Relaxed structures from a DFT study of interstitial O in amorphous In-Ga oxide (In:Ga = 1:2)

They can include metastable forms and reference structures, such as a clean host or a free molecule. Learned potentials proposed many of the starting structures, and made any amorphous part.

A periodic cell (Ga48In24O109), relaxed in r2SCAN:
181
Lattice="12.9683 0 0 0 12.9683 0 0 0 12.9683" pbc="T T T"
O 6.511 12.498 0.034
O 11.017 10.166 0.124
O 6.852 4.846 0.187
In 8.638 5.958 0.257
O 10.318 7.163 0.516
In 10.047 2.973 0.568
O 3.511 11.179 0.586
Ga 4.402 2.45 0.74
In 3.786 5.838 0.733
Ga 4.791 12.466 0.666
O 12.219 4.969 0.769
Ga 1.302 11.678 0.781
Ga 7.978 0.348 0.926
O 5.346 8.925 0.948
O 9.279 12.007 0.9
Ga 0.912 4.223 1.104
O 1.099 9.867 1.066
O 12.454 12.222 1.188
Ga 12.679 1.093 1.338
Ga 7.283 9.127 1.322
O 1.694 0.35 1.483
Ga 11.728 6.578 1.554
O 6.026 2.29 1.678
O 7.675 7.257 1.749
Ga 11.048 11.125 1.73
O 10.927 1.634 1.816
Ga 6.793 3.987 1.76
O 8.819 4.214 1.753
O 3.108 7.503 1.907
O 0.517 2.693 2.047
O 3.292 2.511 2.208
O 2.135 5.115 2.15
O 5.04 5.176 2.305
Ga 4.396 8.63 2.518
O 8.805 9.414 2.501
O 6.554 10.739 2.488
O 4.58 12.954 2.469
O 0.089 7.3 2.572
O 7.951 0.507 2.803
Ga 2.864 0.82 2.78
Ga 0.471 9.305 2.793
O 11.659 9.699 2.914
O 10.446 6.306 3.013
Ga 1.813 6.806 3.143
Ga 8.967 7.685 3.137
In 8.381 11.359 3.29
O 10.44 11.886 3.38
Ga 5.192 11.453 3.478
In 3.545 4.125 3.592
O 6.979 4.234 3.609
O 1.171 10.995 3.598
In 10.29 1.012 3.699
In 6.141 1.388 3.669
Ga 6.175 6.019 3.68
O 5.522 7.809 3.74
O 4.006 10.087 3.675
In 9.056 4.596 3.806
Ga 0.306 2.673 3.903
O 12.518 1.009 4.02
O 1.697 8.502 3.992
O 7.984 6.512 4.327
O 2.513 0.46 4.538
O 9.963 2.911 4.451
O 12.419 4.146 4.534
O 2.436 5.713 4.621
O 4.454 2.48 4.695
Ga 11.252 6.617 4.676
Ga 2.317 10.064 4.79
O 5.821 12.525 4.796
O 10.033 8.044 4.935
In 10.935 10.089 4.871
O 1.846 3.111 4.968
O 5.011 5.324 4.999
In 0.613 12.49 4.974
O 8.897 10.617 5.187
O 7.103 2.193 5.31
O 12.909 6.557 5.315
Ga 0.881 4.886 5.561
In 5.287 8.655 5.608
O 9.599 0.439 5.654
O 10.148 5.495 5.739
Ga 3.029 1.744 5.841
In 5.742 3.615 5.967
Ga 8.785 6.874 6.126
O 3.327 9.172 6.08
O 12.494 9.213 6.065
In 10.979 3.533 6.203
Ga 3.606 5.984 6.228
O 1.557 11.136 6.291
O 11.879 11.748 6.276
Ga 8.309 1.488 6.442
O 7.449 8.229 6.422
Ga 7.887 10.017 6.529
O 6.078 10.359 6.545
Ga 0.477 7.713 6.664
O 11.934 1.742 6.85
Ga 10.901 0.215 6.932
In 5.476 12.299 6.907
O 3.809 4.292 7.048
O 1.886 6.389 6.991
O 4.824 7.167 6.981
O 4.369 1.09 7.136
O 1.714 1.134 7.209
O 9.2 2.875 7.246
O 0.108 4.107 7.172
O 7.71 5.725 7.193
Ga 0.029 10.54 7.386
O 7.369 0.289 7.534
Ga 2.945 9.721 7.772
Ga 0.403 2.302 7.957
O 6.154 3.286 7.972
O 9.633 7.694 8.009
O 3.663 11.422 7.952
O 12.493 6.868 8.142
In 6.583 7.229 8.146
O 1.241 8.987 8.072
O 8.781 10.525 8.059
Ga 2.35 12.693 8.337
In 8.078 4.115 8.46
O 10.057 12.961 8.552
Ga 4.623 4.526 8.685
In 1.142 5.337 8.672
O 11.79 9.708 8.736
Ga 10.776 6.514 8.824
Ga 10 9.356 8.795
Ga 8.295 12.209 8.771
O 0.79 11.719 8.869
O 10.05 4.874 9.045
In 5.086 1.576 9.065
O 3.98 8.958 9.153
O 6.205 11.68 9.154
O 1.39 3.309 9.35
O 5.734 5.838 9.357
O 12.497 1.476 9.533
Ga 0.016 8.334 9.514
O 3.099 5.422 9.556
O 6.756 8.772 9.603
Ga 5.397 10.075 9.566
O 3.265 0.476 9.807
O 4.556 3.275 10.047
Ga 10.852 0.769 10.117
O 9.535 2.181 10.168
O 1.176 7 10.267
In 3.336 7.334 10.39
O 7.503 3.85 10.464
O 11.481 7.172 10.452
O 6.453 1.068 10.558
Ga 10.368 3.853 10.563
O 9.563 9.28 10.62
Ga 0.071 11.457 10.592
O 12.222 4.135 10.679
O 8.33 12.136 10.66
Ga 0.291 2.564 10.825
O 11.326 12.088 10.878
O 0.182 9.604 11.014
Ga 7.856 2.172 11.094
In 2.91 3.862 11.091
Ga 7.833 8.561 11.116
Ga 6.489 12.216 11.088
In 6.205 5.334 11.308
O 5.249 10.684 11.336
O 7.853 6.788 11.411
Ga 2.613 0.536 11.53
In 12.835 5.836 11.717
O 1.852 2.178 11.763
O 1.389 12.109 11.84
O 4.536 6.535 11.895
O 2.893 8.78 11.93
O 11.088 1.754 11.986
In 9.595 11.162 11.977
In 11.041 8.446 12.059
O 9.839 4.497 12.162
O 1.633 4.897 12.444
O 12.482 1.779 12.453
Ga 1.152 8.89 12.482
O 7.84 9.651 12.587
Ga 4.271 9.771 12.647
O 4.068 0.907 12.683
O 8.332 1.814 12.842
O 4.222 3.954 12.758
O 12.896 7.578 12.851

A periodic cell (Ga48In24O109), relaxed in HSE06:
181
Lattice="12.9683 0 0 0 12.9683 0 0 0 12.9683" pbc="T T T"
O 6.489 12.493 0.012
O 11.012 10.165 0.113
O 6.834 4.874 0.203
In 8.645 5.95 0.277
O 10.331 7.149 0.508
In 9.99 2.932 0.565
O 3.515 11.183 0.556
Ga 4.775 12.475 0.651
Ga 4.385 2.453 0.762
O 12.243 5.001 0.766
In 3.819 5.835 0.75
Ga 1.276 11.692 0.768
Ga 7.956 0.315 0.914
O 9.284 12.013 0.861
O 5.362 8.932 0.962
O 1.094 9.883 1.049
Ga 0.915 4.239 1.106
O 12.44 12.24 1.183
Ga 12.667 1.111 1.316
Ga 7.307 9.125 1.32
O 1.681 0.347 1.49
Ga 11.733 6.582 1.56
O 6.005 2.306 1.702
O 7.703 7.266 1.747
Ga 11.039 11.136 1.717
O 10.923 1.651 1.822
Ga 6.774 4 1.769
O 8.807 4.205 1.752
O 3.141 7.488 1.925
O 0.508 2.701 2.039
O 2.144 5.117 2.15
O 3.282 2.501 2.229
O 5.036 5.165 2.333
O 0.108 7.317 2.548
Ga 4.426 8.617 2.531
O 8.811 9.411 2.518
O 6.569 10.729 2.514
O 4.57 12.941 2.457
O 7.914 0.475 2.785
Ga 2.859 0.805 2.781
Ga 0.483 9.308 2.78
O 11.679 9.735 2.924
O 10.451 6.308 3.016
Ga 1.824 6.808 3.14
Ga 8.965 7.679 3.149
In 8.384 11.35 3.306
O 10.419 11.9 3.355
Ga 5.194 11.452 3.471
In 3.532 4.114 3.6
O 6.989 4.241 3.609
O 1.2 10.985 3.576
In 10.307 1.012 3.698
In 6.136 1.379 3.671
Ga 6.166 5.994 3.727
O 4.022 10.078 3.668
In 9.051 4.594 3.794
O 5.523 7.785 3.769
Ga 0.307 2.664 3.894
O 12.513 1.007 4.038
O 1.696 8.499 3.991
O 7.988 6.506 4.338
O 9.945 2.908 4.436
O 2.485 0.457 4.534
O 12.408 4.124 4.538
O 2.427 5.7 4.626
O 4.431 2.465 4.703
Ga 11.241 6.599 4.687
Ga 2.332 10.054 4.782
O 5.774 12.539 4.795
O 10.033 8.03 4.938
In 10.938 10.066 4.868
In 0.603 12.455 4.931
O 1.839 3.104 4.954
O 5.001 5.279 5.02
O 8.924 10.612 5.192
O 7.078 2.183 5.317
O 12.901 6.547 5.316
Ga 0.87 4.872 5.546
O 9.612 0.461 5.65
In 5.3 8.663 5.615
O 10.141 5.478 5.734
Ga 3.009 1.725 5.839
In 5.692 3.563 5.999
Ga 8.789 6.869 6.136
O 3.353 9.193 6.08
O 12.48 9.206 6.067
In 10.962 3.515 6.179
Ga 3.606 5.979 6.236
O 1.541 11.125 6.256
O 11.884 11.754 6.262
Ga 8.302 1.486 6.436
O 7.46 8.231 6.439
Ga 7.906 10.012 6.53
O 6.105 10.374 6.496
Ga 0.469 7.708 6.663
Ga 10.915 0.224 6.923
O 11.929 1.764 6.865
In 5.477 12.292 6.909
O 1.903 6.426 6.992
O 4.842 7.164 6.96
O 4.383 1.089 7.142
O 3.803 4.304 7.081
O 1.731 1.165 7.237
O 9.184 2.881 7.236
O 0.136 4.122 7.163
O 7.736 5.742 7.232
Ga 0.033 10.541 7.371
O 7.382 0.259 7.514
Ga 2.949 9.723 7.772
O 3.643 11.432 7.923
Ga 0.406 2.332 7.961
O 6.15 3.292 7.986
O 9.67 7.695 8.006
O 12.507 6.864 8.148
In 6.577 7.219 8.143
O 1.242 9.001 8.059
O 8.796 10.518 8.058
Ga 2.348 12.702 8.342
O 10.065 0.007 8.541
In 8.08 4.114 8.463
Ga 4.627 4.529 8.71
In 1.174 5.36 8.654
O 11.8 9.712 8.731
Ga 10.791 6.511 8.836
Ga 10.016 9.349 8.796
Ga 8.315 12.204 8.757
O 0.788 11.734 8.855
In 5.061 1.576 9.074
O 10.039 4.887 9.074
O 6.194 11.651 9.142
O 3.981 8.955 9.155
O 1.36 3.357 9.361
O 5.741 5.84 9.368
O 12.492 1.509 9.535
Ga 0.027 8.344 9.51
O 3.108 5.433 9.577
O 6.764 8.744 9.607
Ga 5.411 10.046 9.579
O 3.266 0.465 9.814
O 4.524 3.262 10.045
Ga 10.856 0.785 10.107
O 9.532 2.186 10.18
O 1.188 7.011 10.258
In 3.339 7.335 10.41
O 6.457 1.051 10.525
O 7.487 3.846 10.459
O 11.497 7.191 10.451
Ga 10.355 3.862 10.584
O 9.575 9.275 10.619
Ga 0.074 11.467 10.576
O 8.327 12.111 10.64
O 12.197 4.151 10.725
Ga 0.277 2.595 10.829
O 11.329 12.098 10.859
O 0.213 9.624 10.994
Ga 7.843 2.168 11.081
In 2.908 3.875 11.104
Ga 7.85 8.56 11.117
Ga 6.49 12.201 11.064
In 6.24 5.37 11.313
O 5.271 10.657 11.338
O 7.873 6.793 11.435
Ga 2.601 0.551 11.529
O 1.84 2.189 11.739
In 12.857 5.855 11.716
O 1.375 12.13 11.835
O 4.54 6.522 11.903
O 2.908 8.772 11.945
O 11.092 1.747 11.998
In 9.612 11.167 11.956
In 11.04 8.44 12.067
O 9.8 4.465 12.185
O 12.458 1.779 12.443
O 1.624 4.892 12.438
Ga 1.159 8.909 12.466
O 7.855 9.643 12.586
O 4.049 0.923 12.691
Ga 4.286 9.767 12.656
O 8.296 1.79 12.833
O 4.194 3.952 12.782
O 12.902 7.601 12.826

A periodic cell (Ga48In24O109, charge -1, net moment 1 μB), relaxed in r2SCAN:
181
Lattice="12.9683 0 0 0 12.9683 0 0 0 12.9683" pbc="T T T"
O 11.023 10.189 0.14
O 6.6 12.558 0.073
O 8.316 2.14 0.172
O 6.902 4.821 0.272
In 8.647 6.009 0.279
In 10.569 3.246 0.588
O 10.334 7.22 0.554
O 3.588 11.231 0.564
Ga 4.442 2.503 0.742
In 3.717 5.84 0.7
Ga 4.861 12.532 0.698
O 12.196 4.956 0.838
Ga 1.286 11.71 0.792
Ga 8.125 0.442 0.943
O 5.355 8.912 0.953
O 9.259 11.943 1.039
Ga 0.904 4.183 1.147
O 1.107 9.899 1.058
O 12.443 12.276 1.15
Ga 12.619 1.159 1.227
Ga 7.34 3.527 1.45
Ga 7.278 9.104 1.359
O 1.703 0.377 1.457
O 6.037 2.172 1.632
Ga 11.708 6.604 1.605
O 9.133 4.264 1.722
O 10.866 1.61 1.831
O 7.654 7.221 1.799
Ga 11.075 11.153 1.756
O 3.033 7.553 1.854
O 0.476 2.678 2.116
O 3.292 2.538 2.184
O 2.059 5.121 2.193
O 4.817 5.285 2.344
Ga 4.389 8.581 2.511
O 8.784 9.373 2.543
O 6.559 10.757 2.482
O 4.564 12.958 2.495
O 0.1 7.327 2.559
O 8.003 0.56 2.843
Ga 2.858 0.843 2.769
Ga 0.481 9.305 2.785
O 11.67 9.707 2.914
O 10.463 6.319 3.062
Ga 1.815 6.808 3.148
O 7.04 4.15 3.247
Ga 8.949 7.652 3.193
In 8.413 11.376 3.228
O 10.494 11.893 3.432
Ga 6.184 5.895 3.487
Ga 5.199 11.447 3.486
In 3.549 4.133 3.596
O 1.189 11.002 3.564
In 10.274 1.029 3.735
In 6.144 1.423 3.667
O 5.53 7.745 3.702
O 4.016 10.067 3.663
In 9.036 4.56 3.808
Ga 0.297 2.668 3.979
O 1.686 8.501 4.006
O 12.465 1.042 4.177
O 7.974 6.404 4.34
O 2.461 0.496 4.527
O 9.962 2.925 4.532
O 12.419 4.147 4.611
O 2.483 5.733 4.637
O 4.44 2.461 4.704
Ga 11.235 6.611 4.74
Ga 2.335 10.058 4.774
O 5.805 12.561 4.787
In 10.917 10.084 4.874
O 1.85 3.136 5.019
O 5.121 5.271 4.986
O 9.989 8.03 4.962
In 0.588 12.467 4.96
O 8.884 10.615 5.142
O 7.145 2.289 5.274
O 12.923 6.564 5.305
Ga 0.895 4.89 5.63
In 5.288 8.564 5.574
O 9.567 0.45 5.691
O 10.16 5.505 5.822
Ga 3.004 1.737 5.866
In 5.709 3.575 6.021
Ga 8.748 6.821 6.147
O 3.334 9.133 6.066
O 12.46 9.194 6.076
Ga 3.633 5.937 6.215
O 1.526 11.098 6.243
In 10.971 3.536 6.293
O 11.849 11.743 6.326
O 7.413 8.177 6.421
O 6.064 10.331 6.403
Ga 8.282 1.524 6.455
Ga 7.868 9.964 6.452
Ga 0.486 7.701 6.666
In 5.423 12.253 6.869
Ga 10.849 0.199 6.979
O 11.867 1.732 7.002
O 1.867 6.289 6.994
O 4.799 7.13 7.017
O 3.836 4.266 7.066
O 1.684 1.126 7.249
O 4.335 1.065 7.156
O 0.081 4.075 7.239
O 7.689 5.699 7.241
O 9.175 2.864 7.336
Ga 0.018 10.531 7.38
O 7.297 0.325 7.504
Ga 2.953 9.685 7.758
O 3.616 11.399 7.894
O 6.158 3.213 8.011
O 9.617 7.734 8.002
O 8.76 10.504 7.975
Ga 0.369 2.255 8.075
O 12.509 6.874 8.144
O 1.247 8.957 8.053
In 6.555 7.189 8.186
Ga 2.372 12.703 8.356
In 8.033 4.109 8.537
O 9.923 12.953 8.585
Ga 4.617 4.452 8.731
In 1.128 5.282 8.722
O 11.788 9.708 8.744
Ga 8.156 12.145 8.7
Ga 10.784 6.585 8.798
Ga 9.981 9.389 8.8
O 0.821 11.693 8.858
O 10.032 4.956 8.989
O 6.104 11.675 8.998
In 5.19 1.487 9.082
O 3.988 8.945 9.155
O 1.371 3.254 9.421
O 5.818 5.701 9.391
Ga 0.028 8.33 9.516
O 3.116 5.374 9.594
O 6.749 8.752 9.613
Ga 5.407 10.071 9.554
O 12.463 1.408 9.664
O 3.31 0.421 9.84
O 4.52 3.161 10.045
Ga 10.749 0.662 10.138
O 1.211 6.995 10.266
O 9.877 2.329 10.418
In 3.365 7.309 10.407
O 6.623 0.995 10.538
O 7.582 3.716 10.545
Ga 10.432 4.072 10.531
O 11.512 7.191 10.452
O 8.138 11.599 10.515
O 12.296 4.237 10.628
O 9.58 9.236 10.628
Ga 0.115 11.446 10.58
O 11.384 12.04 10.892
Ga 0.141 2.521 10.994
O 0.225 9.592 11.007
In 2.856 3.747 11.079
Ga 7.843 8.553 11.13
Ga 8.107 2.056 11.22
Ga 6.498 12.203 11.166
O 5.284 10.701 11.32
In 6.211 5.216 11.38
O 7.819 6.772 11.433
O 9.121 0.316 11.488
Ga 2.638 0.515 11.556
In 12.896 5.875 11.736
O 1.766 2.102 11.818
O 1.406 12.091 11.85
O 4.582 6.537 11.901
O 2.936 8.797 11.929
In 9.58 11.19 12.028
In 11.067 8.471 12.065
O 9.954 4.659 12.153
O 1.648 4.864 12.493
Ga 1.196 8.909 12.487
O 12.18 2.148 12.605
O 7.864 9.608 12.63
O 4.107 0.941 12.675
O 4.252 3.965 12.688
Ga 4.308 9.798 12.66
O 12.931 7.596 12.858

A periodic cell (Ga48In24O109, charge -1, net moment 1 μB), relaxed in HSE06:
181
Lattice="12.9683 0 0 0 12.9683 0 0 0 12.9683" pbc="T T T"
O 11.012 10.191 0.128
O 6.581 12.557 0.07
O 8.264 2.125 0.17
O 6.893 4.827 0.268
In 8.652 6.005 0.296
O 10.352 7.205 0.535
O 3.595 11.23 0.533
In 10.597 3.278 0.612
In 3.76 5.828 0.727
Ga 4.845 12.536 0.691
Ga 4.418 2.497 0.771
Ga 1.259 11.72 0.776
Ga 8.101 0.433 0.947
O 12.191 4.96 0.854
O 5.376 8.926 0.959
O 1.103 9.909 1.039
O 9.257 11.954 1.016
Ga 0.899 4.193 1.146
O 12.428 12.289 1.141
Ga 12.611 1.171 1.226
Ga 7.328 3.525 1.44
Ga 7.308 9.112 1.35
O 1.689 0.364 1.475
Ga 11.713 6.606 1.607
O 6.015 2.182 1.661
O 9.125 4.259 1.722
Ga 11.068 11.159 1.744
O 10.867 1.634 1.838
O 7.69 7.243 1.783
O 3.075 7.535 1.867
O 0.474 2.686 2.116
O 3.281 2.514 2.216
O 2.067 5.121 2.181
O 4.811 5.258 2.384
O 0.121 7.336 2.527
Ga 4.424 8.57 2.517
O 6.578 10.747 2.512
O 4.553 12.936 2.49
O 8.798 9.375 2.551
O 7.982 0.539 2.842
Ga 2.853 0.817 2.779
Ga 0.494 9.305 2.77
O 11.691 9.734 2.919
O 10.469 6.326 3.06
Ga 1.831 6.806 3.137
O 7.049 4.149 3.242
Ga 8.947 7.649 3.197
In 8.425 11.371 3.234
O 10.484 11.903 3.411
Ga 6.167 5.855 3.542
O 1.213 10.99 3.549
Ga 5.207 11.442 3.49
In 3.528 4.111 3.609
In 10.285 1.031 3.728
In 6.139 1.415 3.676
O 5.532 7.716 3.724
O 4.035 10.053 3.659
In 9.028 4.557 3.798
Ga 0.302 2.658 3.976
O 1.688 8.495 3.998
O 12.467 1.035 4.18
O 7.977 6.393 4.341
O 2.437 0.488 4.534
O 9.952 2.926 4.514
O 12.416 4.128 4.617
O 2.478 5.718 4.636
O 4.418 2.443 4.717
Ga 11.223 6.595 4.746
Ga 2.346 10.045 4.766
O 5.761 12.577 4.791
In 10.922 10.064 4.865
In 0.577 12.436 4.922
O 1.845 3.128 5.016
O 5.116 5.223 5.019
O 9.986 8.016 4.96
O 8.912 10.609 5.141
O 7.119 2.277 5.288
O 12.912 6.558 5.304
Ga 0.887 4.886 5.623
In 5.298 8.576 5.571
O 9.585 0.47 5.68
O 10.153 5.489 5.817
Ga 2.988 1.716 5.872
In 5.66 3.516 6.057
O 3.356 9.155 6.066
O 12.448 9.189 6.074
Ga 3.637 5.928 6.216
Ga 8.751 6.816 6.153
O 1.514 11.089 6.216
In 10.967 3.521 6.267
O 6.092 10.346 6.342
O 11.857 11.748 6.31
Ga 8.283 1.518 6.447
O 7.422 8.178 6.43
Ga 7.886 9.961 6.445
Ga 0.475 7.698 6.663
In 5.434 12.248 6.876
Ga 10.864 0.205 6.965
O 11.87 1.747 7.006
O 1.872 6.306 6.981
O 4.81 7.133 6.99
O 3.828 4.278 7.099
O 4.356 1.068 7.167
O 0.097 4.088 7.232
O 1.705 1.156 7.284
O 9.17 2.868 7.319
O 7.711 5.716 7.276
Ga 0.023 10.532 7.365
O 7.318 0.301 7.487
Ga 2.958 9.688 7.757
O 3.603 11.409 7.874
O 6.152 3.224 8.033
O 9.655 7.732 7.993
O 1.25 8.965 8.037
O 8.773 10.493 7.971
Ga 0.37 2.284 8.08
O 12.522 6.87 8.149
In 6.545 7.184 8.174
Ga 2.372 12.707 8.365
In 8.043 4.101 8.526
O 9.933 12.955 8.566
In 1.157 5.304 8.701
O 11.799 9.712 8.736
Ga 8.165 12.131 8.691
Ga 4.616 4.462 8.757
Ga 10.798 6.578 8.806
Ga 9.997 9.381 8.793
O 0.819 11.705 8.85
O 10.021 4.967 9.02
O 6.117 11.639 8.963
In 5.163 1.498 9.1
O 3.993 8.944 9.157
O 1.341 3.305 9.436
O 5.801 5.727 9.402
Ga 0.038 8.341 9.509
O 3.117 5.388 9.613
O 6.755 8.727 9.614
Ga 5.426 10.054 9.557
O 12.453 1.443 9.664
O 3.313 0.41 9.848
Ga 10.749 0.678 10.112
O 4.489 3.162 10.051
O 1.224 7.009 10.254
O 9.856 2.325 10.422
O 11.527 7.212 10.446
In 3.375 7.31 10.424
O 6.608 0.985 10.526
O 7.569 3.723 10.528
O 8.143 11.604 10.509
Ga 10.409 4.068 10.553
O 9.593 9.234 10.622
Ga 0.111 11.457 10.567
O 12.26 4.249 10.672
O 11.384 12.061 10.879
Ga 0.126 2.547 11.001
O 0.248 9.609 10.99
In 2.845 3.762 11.095
Ga 7.862 8.56 11.124
Ga 8.084 2.067 11.222
Ga 6.512 12.197 11.167
O 5.305 10.693 11.312
In 6.256 5.267 11.372
O 9.103 0.314 11.472
O 7.837 6.787 11.458
Ga 2.63 0.524 11.556
In 12.915 5.895 11.714
O 1.757 2.106 11.79
O 1.393 12.108 11.844
O 4.582 6.516 11.913
O 2.952 8.791 11.936
In 9.588 11.201 12.016
In 11.07 8.47 12.066
O 9.911 4.629 12.173
O 1.612 4.851 12.481
Ga 1.205 8.922 12.468
O 12.179 2.164 12.617
O 7.876 9.614 12.62
O 4.085 0.949 12.69
O 4.199 3.954 12.728
Ga 4.325 9.798 12.659
O 12.94 7.609 12.829

A periodic cell (Ga48In24O109, charge -2), relaxed in r2SCAN:
181
Lattice="12.9683 0 0 0 12.9683 0 0 0 12.9683" pbc="T T T"
O 11.06 10.239 0.039
O 8.3 2.293 0.295
O 6.87 4.883 0.316
In 8.653 6.03 0.313
O 6.555 12.517 0.285
O 3.514 11.246 0.511
In 10.541 3.259 0.623
O 10.343 7.239 0.561
In 3.769 5.856 0.698
Ga 4.79 12.538 0.721
Ga 4.406 2.51 0.755
O 12.188 4.973 0.849
Ga 1.299 11.714 0.778
Ga 8.272 0.446 0.889
O 5.352 8.972 0.939
O 1.096 9.899 1.033
Ga 0.896 4.184 1.135
O 12.448 12.277 1.132
Ga 12.619 1.16 1.228
O 9.304 11.828 1.151
Ga 7.288 9.122 1.385
O 1.689 0.383 1.472
Ga 7.338 3.555 1.456
Ga 11.708 6.617 1.619
O 5.984 2.234 1.667
Ga 11.075 11.144 1.726
O 10.841 1.581 1.808
O 9.157 4.366 1.755
O 7.63 7.23 1.833
O 3.058 7.561 1.834
O 0.448 2.695 2.127
O 3.246 2.538 2.189
O 2.074 5.13 2.156
O 4.82 5.276 2.357
O 0.131 7.331 2.527
Ga 4.385 8.631 2.494
O 8.827 9.357 2.54
O 4.526 12.93 2.516
O 6.584 10.688 2.579
O 8.066 0.585 2.822
Ga 2.851 0.835 2.786
Ga 0.484 9.303 2.759
O 11.662 9.676 2.865
O 10.481 6.364 3.087
Ga 1.84 6.814 3.123
Ga 8.95 7.66 3.217
In 8.46 11.384 3.193
O 7.05 4.165 3.262
Ga 6.191 5.916 3.479
O 1.173 11 3.538
Ga 5.237 11.447 3.54
O 10.584 11.897 3.47
In 6.188 1.46 3.64
In 3.541 4.129 3.59
O 3.99 10.104 3.644
In 10.247 1.025 3.728
O 5.499 7.745 3.682
In 9.036 4.581 3.839
Ga 0.294 2.683 3.986
O 1.699 8.508 3.983
O 12.444 1.071 4.198
O 7.973 6.426 4.365
O 2.433 0.51 4.54
O 9.983 2.936 4.516
O 12.418 4.162 4.62
O 2.489 5.739 4.623
O 4.441 2.483 4.7
Ga 11.23 6.626 4.774
Ga 2.33 10.066 4.765
In 10.935 10.096 4.843
O 5.799 12.664 4.765
In 0.552 12.463 4.92
O 1.849 3.152 5.024
O 5.136 5.301 5
O 9.985 8.038 5.01
O 8.916 10.622 5.1
O 7.172 2.317 5.273
O 12.93 6.578 5.301
Ga 0.897 4.901 5.626
In 5.274 8.527 5.564
O 9.533 0.469 5.692
O 10.157 5.498 5.833
Ga 3.015 1.744 5.867
In 5.721 3.586 6.009
O 6.082 10.379 6.021
O 3.326 9.131 6.066
O 12.461 9.194 6.064
Ga 3.642 5.928 6.215
Ga 8.755 6.841 6.187
O 1.492 11.105 6.206
In 10.96 3.524 6.295
O 11.838 11.745 6.32
Ga 7.848 9.975 6.366
Ga 8.255 1.528 6.497
O 7.388 8.188 6.461
Ga 0.489 7.71 6.664
In 5.398 12.22 6.805
Ga 10.822 0.187 6.954
O 11.841 1.732 7.041
O 1.873 6.288 6.981
O 4.33 1.05 7.143
O 3.846 4.26 7.065
O 4.777 7.134 7.054
O 0.084 4.084 7.24
O 7.678 5.685 7.227
O 1.684 1.159 7.252
O 9.168 2.869 7.363
Ga 0.009 10.536 7.368
O 7.27 0.359 7.554
Ga 2.973 9.674 7.772
O 3.562 11.412 7.824
O 8.788 10.478 7.879
O 6.157 3.175 7.999
O 9.623 7.673 7.993
O 1.251 8.958 8.047
Ga 0.388 2.295 8.059
O 12.505 6.865 8.137
In 6.546 7.165 8.2
Ga 2.348 12.709 8.335
In 7.993 4.107 8.557
O 9.9 12.926 8.567
Ga 4.64 4.401 8.733
In 1.16 5.308 8.721
O 11.774 9.693 8.726
O 6.134 11.464 8.667
Ga 8.064 12.047 8.695
Ga 10.787 6.533 8.82
Ga 9.961 9.358 8.757
O 0.779 11.712 8.845
O 10.003 4.915 9.028
In 5.225 1.418 9.072
O 4.006 8.98 9.185
O 1.382 3.309 9.426
O 5.923 5.591 9.376
Ga 0.021 8.325 9.506
O 12.536 1.436 9.645
O 3.176 5.388 9.585
Ga 5.477 10.076 9.612
O 6.725 8.673 9.66
O 3.308 0.385 9.818
Ga 10.858 0.688 9.982
O 4.511 3.096 10.027
O 1.22 6.988 10.25
In 3.373 7.326 10.409
O 8.05 11.318 10.418
O 6.631 0.907 10.534
O 9.893 2.179 10.54
O 11.524 7.167 10.45
O 7.642 3.648 10.587
Ga 10.369 3.985 10.559
O 12.237 4.204 10.62
O 9.605 9.172 10.591
Ga 0.087 11.458 10.578
O 11.346 12.117 10.878
Ga 0.15 2.551 11.019
O 0.235 9.604 10.976
In 2.872 3.75 11.068
Ga 7.869 8.564 11.136
Ga 8.112 1.978 11.326
O 5.347 10.773 11.332
In 6.272 5.22 11.388
Ga 6.799 12.232 11.431
Ga 2.646 0.507 11.529
O 7.854 6.774 11.454
In 12.849 5.85 11.729
O 1.781 2.094 11.789
O 1.374 12.113 11.831
O 4.612 6.535 11.88
O 2.947 8.81 11.92
O 8.695 0.228 11.974
In 9.564 11.233 11.974
In 11.063 8.474 12.054
O 9.953 4.657 12.163
O 1.598 4.826 12.452
Ga 1.198 8.912 12.464
O 12.209 2.195 12.636
O 7.89 9.601 12.65
Ga 4.323 9.845 12.617
O 4.088 0.954 12.679
O 4.235 3.971 12.692
O 12.937 7.596 12.822
